Relaxed structures: P63/mmc Dy(10-10) on P21/c TaON(100)

4 cells of Dy(10-10) on 3 of TaON(100), with [1-210] along [011]; the film is strained by +0.3% and −3.3% in the plane and +0.9% along its normal. The learned potential PET-MAD placed the film on the substrate, for up to three pairs of terminations. DFT then relaxed up to 6 Å on each side of the interface, with the rest of the substrate held and the rest of the film rigid, and the same atoms of each slab alone.

The interface (Dy32N48O48Ta48), relaxed in r2SCAN+rVV10:
176
Lattice="5.0313 5.1739 0 -10.0627 5.1739 0 0 0 44.8" pbc="T T F"
O -3.683 2.797 7.133
O 1.349 2.797 7.133
O -8.894 5.383 7.133
O -3.862 5.383 7.133
O 1.169 5.383 7.133
O -3.683 7.971 7.133
Ta -4.674 3.987 8.278
Ta 0.358 3.987 8.278
Ta -7.905 6.575 8.275
Ta -2.874 6.575 8.275
Ta 2.158 6.575 8.275
Ta -4.674 9.161 8.278
N -1.252 2.757 8.868
N -6.296 5.346 8.866
N -1.265 5.346 8.866
N 3.767 5.346 8.866
N -6.283 7.931 8.868
N -1.252 7.931 8.868
N -3.812 2.645 9.621
N 1.22 2.645 9.621
N -8.768 5.233 9.62
N -3.737 5.233 9.62
N 1.295 5.233 9.62
N -3.812 7.819 9.621
Ta -0.277 1.399 10.235
Ta -7.27 3.986 10.233
Ta -2.238 3.986 10.233
Ta 2.793 3.986 10.233
Ta -5.309 6.573 10.235
Ta -0.277 6.573 10.235
O -1.636 2.288 11.361
O -5.911 4.876 11.36
O -0.88 4.875 11.36
O 4.152 4.875 11.36
O -6.667 7.462 11.361
O -1.636 7.462 11.361
O 0.857 1.373 12.014
O -3.372 3.96 12.012
O 1.659 3.96 12.012
O -4.174 6.547 12.014
O 0.858 6.547 12.014
O -3.372 9.134 12.012
Ta -2.74 2.242 13.117
Ta -4.807 4.829 13.117
Ta 0.225 4.829 13.117
Ta -7.772 7.416 13.117
Ta -2.74 7.416 13.117
Ta -4.807 10.003 13.117
N -1.29 0.995 13.849
N -6.257 3.582 13.849
N -1.226 3.582 13.849
N -6.321 6.169 13.849
N -1.29 6.169 13.849
N -6.257 8.756 13.849
N -3.805 3.473 14.408
N 1.226 3.473 14.408
N -8.773 6.06 14.408
N -3.742 6.06 14.408
N 1.29 6.06 14.408
N -3.805 8.647 14.408
Ta -0.225 2.226 15.139
Ta -7.322 4.813 15.139
Ta -2.291 4.813 15.139
Ta 2.74 4.813 15.139
Ta -5.256 7.4 15.139
Ta -0.225 7.4 15.139
O -0.864 0.496 16.263
O -1.652 3.083 16.263
O -5.895 5.67 16.263
O -0.864 5.67 16.263
O -6.683 8.257 16.263
O -1.652 8.257 16.263
O -4.168 2.208 16.881
O 0.864 2.208 16.881
O -8.411 4.795 16.881
O -3.379 4.795 16.881
O 1.652 4.795 16.881
O -4.168 7.382 16.881
Ta 0.225 0.478 18.005
Ta -2.74 3.065 18.005
Ta 2.291 3.065 18.005
Ta -4.807 5.652 18.005
Ta 0.225 5.652 18.005
Ta -2.74 8.239 18.005
N -1.29 1.818 18.736
N -6.257 4.405 18.736
N -1.226 4.405 18.736
N 3.805 4.405 18.736
N -6.321 6.992 18.736
N -1.29 6.992 18.736
N 1.29 1.709 19.296
N -3.805 4.296 19.296
N 1.226 4.296 19.296
N -3.742 6.883 19.296
N 1.29 6.883 19.296
N -3.805 9.47 19.296
Ta -5.256 3.049 20.027
Ta -0.225 3.049 20.027
Ta -7.322 5.636 20.027
Ta -2.291 5.636 20.027
Ta 2.74 5.636 20.027
Ta -5.256 8.223 20.027
O -0.857 1.317 21.129
O -1.672 3.906 21.109
O 3.368 3.907 21.125
O -5.878 6.511 21.149
O -0.86 6.488 21.144
O -6.683 3.915 21.169
O 0.903 2.998 21.726
O -4.167 3.013 21.769
O -8.409 5.595 21.814
O -3.399 5.608 21.771
O 1.632 5.621 21.795
O -4.13 8.208 21.864
Ta 0.244 1.329 22.849
Ta -2.74 3.94 22.858
Ta 2.253 3.969 22.866
Ta 0.203 6.535 22.918
Ta -4.78 6.557 22.931
Ta -2.723 9.105 23.005
N -1.252 2.69 23.4
N 3.823 5.205 23.426
N -6.225 5.225 23.518
N -1.219 5.209 23.517
N -6.338 7.814 23.497
N -1.295 7.77 23.587
N 1.273 2.602 24.208
N -3.711 2.618 24.274
N -3.741 5.212 24.254
N -8.844 5.177 24.408
N 1.261 5.264 24.371
N -3.856 7.798 24.622
Ta -2.118 1.379 24.697
Ta -0.173 3.92 24.741
Ta -5.204 3.918 24.816
Ta -7.317 6.514 24.756
Ta -2.313 6.462 24.876
Ta -5.456 9.107 24.853
O -0.957 2.375 26.005
O 3.341 5.109 26.102
O -1.264 5.219 26.131
O -6.622 7.803 26.127
O -5.994 5.252 26.191
O -0.917 7.815 26.387
Dy -7.884 4.071 26.478
Dy 0.781 6.16 26.707
Dy -4.927 6.959 27.194
Dy -1.695 3.622 27.581
Dy 1.954 3.069 27.727
Dy -0.551 0.474 27.855
Dy -4.95 3.939 28.179
Dy -2.022 6.584 28.209
Dy -3.958 8.653 30.048
Dy -2.848 2.019 30.164
Dy -0.105 4.724 30.223
Dy -6.619 6.104 30.202
Dy 0.4 1.587 31.108
Dy 3.037 4.12 31.061
Dy -3.433 5.313 31.083
Dy -0.917 7.961 31.252
Dy -1.504 3.438 33.264
Dy -7.794 4.731 33.264
Dy 1.011 6.025 33.264
Dy -5.278 7.318 33.264
Dy 1.639 2.792 34.365
Dy -4.65 4.085 34.365
Dy 4.155 5.379 34.365
Dy -2.134 6.672 34.365
Dy -2.766 2.136 36.344
Dy -0.251 4.723 36.344
Dy -6.54 6.017 36.344
Dy -4.024 8.604 36.344
Dy 0.378 1.494 37.492
Dy 2.894 4.081 37.492
Dy -3.395 5.374 37.492
Dy -0.879 7.961 37.492

The strained slab of P63/mmc Dy(10-10) alone (Dy32), relaxed in r2SCAN+rVV10:
32
Lattice="5.0313 5.1739 0 -10.0627 5.1739 0 0 0 24" pbc="T T F"
Dy -1.648 3.145 6.798
Dy -7.937 4.439 6.798
Dy 0.868 5.732 6.798
Dy -5.422 7.026 6.798
Dy 1.496 2.498 7.945
Dy -4.793 3.792 7.945
Dy 4.012 5.085 7.944
Dy -2.277 6.379 7.945
Dy -2.905 1.852 9.852
Dy -0.39 4.439 9.852
Dy -6.679 5.732 9.852
Dy -4.163 8.319 9.852
Dy 0.239 1.205 10.938
Dy 2.754 3.792 10.938
Dy -3.535 5.085 10.938
Dy -1.019 7.672 10.938
Dy -1.647 3.146 13.084
Dy -7.936 4.439 13.084
Dy 0.869 5.733 13.084
Dy -5.421 7.026 13.084
Dy 1.496 2.5 14.185
Dy -4.793 3.794 14.185
Dy 4.012 5.087 14.185
Dy -2.277 6.38 14.185
Dy -2.909 1.845 16.164
Dy -0.393 4.431 16.164
Dy -6.683 5.725 16.164
Dy -4.167 8.312 16.164
Dy 0.236 1.202 17.313
Dy 2.752 3.789 17.313
Dy -3.538 5.083 17.313
Dy -1.022 7.67 17.313
